Relaxed structures from a DFT study of a recoiling N atom in AlN (P63mc); wurtzite structure, bonded to 4 Al, 192-atom cell at 0 K, towards that neighbour, 3° from pointing at a bonded neighbour, 71° from the c axis, on a line that passes 0.1 Å from the Al atom 1.9 Å ahead

They can include metastable forms, forms that only their symmetry keeps from distorting, and reference structures, such as a clean host or a free molecule. Many lattices were held, and may come from another functional. Learned potentials proposed many of the starting structures, and made any amorphous part.

A supercell after a recoil (96 Al and 96 N atoms), relaxed in r2SCAN:
192
Lattice="4.6548 8.0624 -9.9511 -4.6548 -8.0624 -9.9511 -4.6548 13.4373 0" pbc="T T T"
Al -1.589 4.419 -19.795
N 0.013 1.567 -18.077
N -1.785 4.536 -18.002
N -3.174 7.171 -17.986
N -4.716 9.798 -17.994
N -3.132 12.451 -17.97
Al -1.422 0.747 -17.524
Al -1.62 6.201 -17.377
Al -3.169 8.926 -17.375
Al -4.699 11.582 -17.402
Al -3.156 14.291 -17.4
Al -3.022 1.673 -15.837
N -1.521 0.764 -15.603
N -4.737 6.328 -15.554
N -1.652 6.219 -15.464
N -6.289 8.94 -15.52
N -3.169 8.93 -15.478
N -0.071 8.906 -15.464
N -4.717 11.584 -15.501
N -1.61 11.584 -15.458
N -3.148 14.261 -15.489
N -3.306 3.477 -15.45
N -0.109 3.522 -15.074
Al -4.8 4.609 -15.074
Al -1.61 -0.967 -14.916
Al -0.045 1.738 -14.925
Al -1.632 4.422 -14.882
Al 1.449 4.415 -14.934
Al -0.075 7.102 -14.894
Al -3.159 7.154 -14.905
Al -4.728 9.811 -14.906
Al -1.613 9.802 -14.874
Al -3.169 12.488 -14.9
Al -1.631 15.173 -14.901
Al -4.445 2.484 -14.02
N -4.71 4.29 -13.12
N -3.175 -3.646 -13.03
N -4.725 -0.965 -13.005
N -1.647 -0.951 -13.025
N -0.09 1.659 -12.992
N -1.678 4.472 -12.961
N 1.55 4.457 -12.991
N -6.267 7.088 -13.049
N -3.192 7.111 -13.009
N -0.071 7.125 -12.985
N -4.738 9.802 -13.013
N -1.623 9.792 -12.97
N 1.481 9.805 -12.988
N -3.176 12.471 -12.999
N -0.063 12.489 -12.976
N -1.618 15.173 -12.996
N -3.248 1.778 -12.856
Al -0.055 3.524 -12.632
Al -3.167 -1.874 -12.403
Al -1.64 0.833 -12.416
Al -6.331 3.557 -12.375
Al -4.725 6.206 -12.442
Al -1.622 6.241 -12.404
Al 1.492 6.22 -12.422
Al -6.284 8.894 -12.422
Al -3.195 8.909 -12.412
Al -0.061 8.909 -12.391
Al -4.741 11.596 -12.417
Al -1.627 11.593 -12.406
Al 1.489 11.589 -12.383
Al -3.182 14.267 -12.416
Al -0.068 14.287 -12.408
Al -1.603 16.972 -12.422
Al -4.707 0.719 -12.253
Al -3.08 3.578 -12.242
N -0.075 3.53 -10.594
N -7.801 6.203 -10.564
N -4.723 6.178 -10.558
N -6.283 8.88 -10.551
N -4.726 -4.528 -10.535
N -6.267 -1.846 -10.526
N -3.189 -1.842 -10.533
N -1.646 0.838 -10.517
N -6.267 3.52 -10.518
N -1.621 6.229 -10.508
N 1.48 6.224 -10.524
N -3.193 8.896 -10.515
N -0.065 8.919 -10.458
N 3.027 8.905 -10.504
N -4.748 11.591 -10.521
N -1.635 11.597 -10.502
N 1.475 11.577 -10.478
N -3.174 14.277 -10.517
N -0.058 14.291 -10.509
N -1.6 16.972 -10.526
N -0.05 19.653 -10.535
N -4.741 0.822 -10.429
N -3.174 3.543 -10.418
Al -0.083 1.754 -9.971
Al 1.47 4.414 -9.983
Al 3.044 7.098 -9.952
Al -4.686 -6.303 -9.901
Al -3.187 -3.649 -9.857
Al -4.726 -0.994 -9.865
Al -1.65 -0.958 -9.905
Al -6.278 1.741 -9.872
Al -3.17 1.726 -9.878
Al -7.831 4.445 -9.905
Al -4.735 4.427 -9.874
Al -1.579 4.431 -9.922
Al -6.28 7.108 -9.935
Al -3.184 7.098 -9.941
Al -0.064 7.104 -9.939
Al -4.769 9.796 -9.928
Al -1.653 9.805 -9.948
Al 1.507 9.802 -9.908
Al -3.203 12.492 -9.934
Al -0.076 12.5 -9.935
Al -1.629 15.184 -9.946
Al 1.511 15.177 -9.923
Al -0.054 17.865 -9.938
N -3.018 -3.536 -8.076
N -0.082 1.755 -8.053
N 1.466 4.424 -8.064
N 3.028 7.034 -8.069
N -1.646 15.196 -8.051
N -4.731 -0.939 -7.991
N -1.63 -0.905 -8.017
N -6.266 1.744 -7.997
N -3.178 1.746 -7.997
N -4.723 4.422 -8
N -1.613 4.428 -8.024
N -6.24 7.1 -8.045
N -3.177 7.087 -8.045
N -0.082 7.107 -8.028
N -4.721 9.796 -8.042
N -1.669 9.801 -8.026
N -3.214 12.493 -8.031
N -0.151 12.516 -8.017
N 1.488 9.783 -7.853
Al -0.066 3.529 -7.452
Al 1.48 6.199 -7.461
Al -6.332 8.91 -7.458
Al -3.238 8.871 -7.499
Al -0.162 8.875 -7.535
Al -4.775 11.582 -7.459
Al -1.68 11.604 -7.485
Al 1.456 11.714 -7.532
Al -3.197 14.293 -7.471
Al -0.073 14.347 -7.513
Al -1.63 16.989 -7.472
Al -3.182 -1.883 -7.432
Al -4.721 0.832 -7.41
Al -1.62 0.854 -7.434
Al -6.264 3.523 -7.399
Al -3.167 3.532 -7.429
Al -4.733 6.211 -7.425
Al -1.631 6.204 -7.443
N -0.069 3.539 -5.553
N 1.467 6.245 -5.56
N -3.265 8.849 -5.593
N -3.177 14.284 -5.563
N -3.18 -1.833 -5.522
N -1.619 0.854 -5.534
N -3.167 3.536 -5.531
N -4.726 6.198 -5.527
N -1.611 6.244 -5.542
N -6.294 8.887 -5.543
N -0.079 9.012 -5.52
N -4.736 11.585 -5.549
N -1.626 11.58 -5.549
Al -1.81 9.758 -5.112
Al -1.64 -0.944 -4.956
Al -0.079 1.75 -4.955
Al -1.617 4.429 -4.95
Al 1.47 4.444 -4.963
Al -3.193 7.077 -4.952
Al -4.789 9.795 -4.971
Al -3.216 12.504 -4.966
Al -1.655 15.229 -4.985
Al -3.172 1.74 -4.939
Al -4.721 4.417 -4.928
Al -0.062 7.128 -4.934
N -1.483 9.836 -3.17
N -1.611 -0.934 -3.052
N -0.068 1.742 -3.064
N -1.626 4.421 -3.059
N -3.154 7.122 -3.061
N -4.678 9.803 -3.074
N -3.174 12.487 -3.079
Al -1.617 0.852 -2.453
Al -0.069 3.532 -2.45
Al -3.152 8.901 -2.483
Al -4.73 11.595 -2.473
Al -3.177 14.288 -2.477
Al -1.62 6.191 -2.448
N -3.138 8.92 -0.601
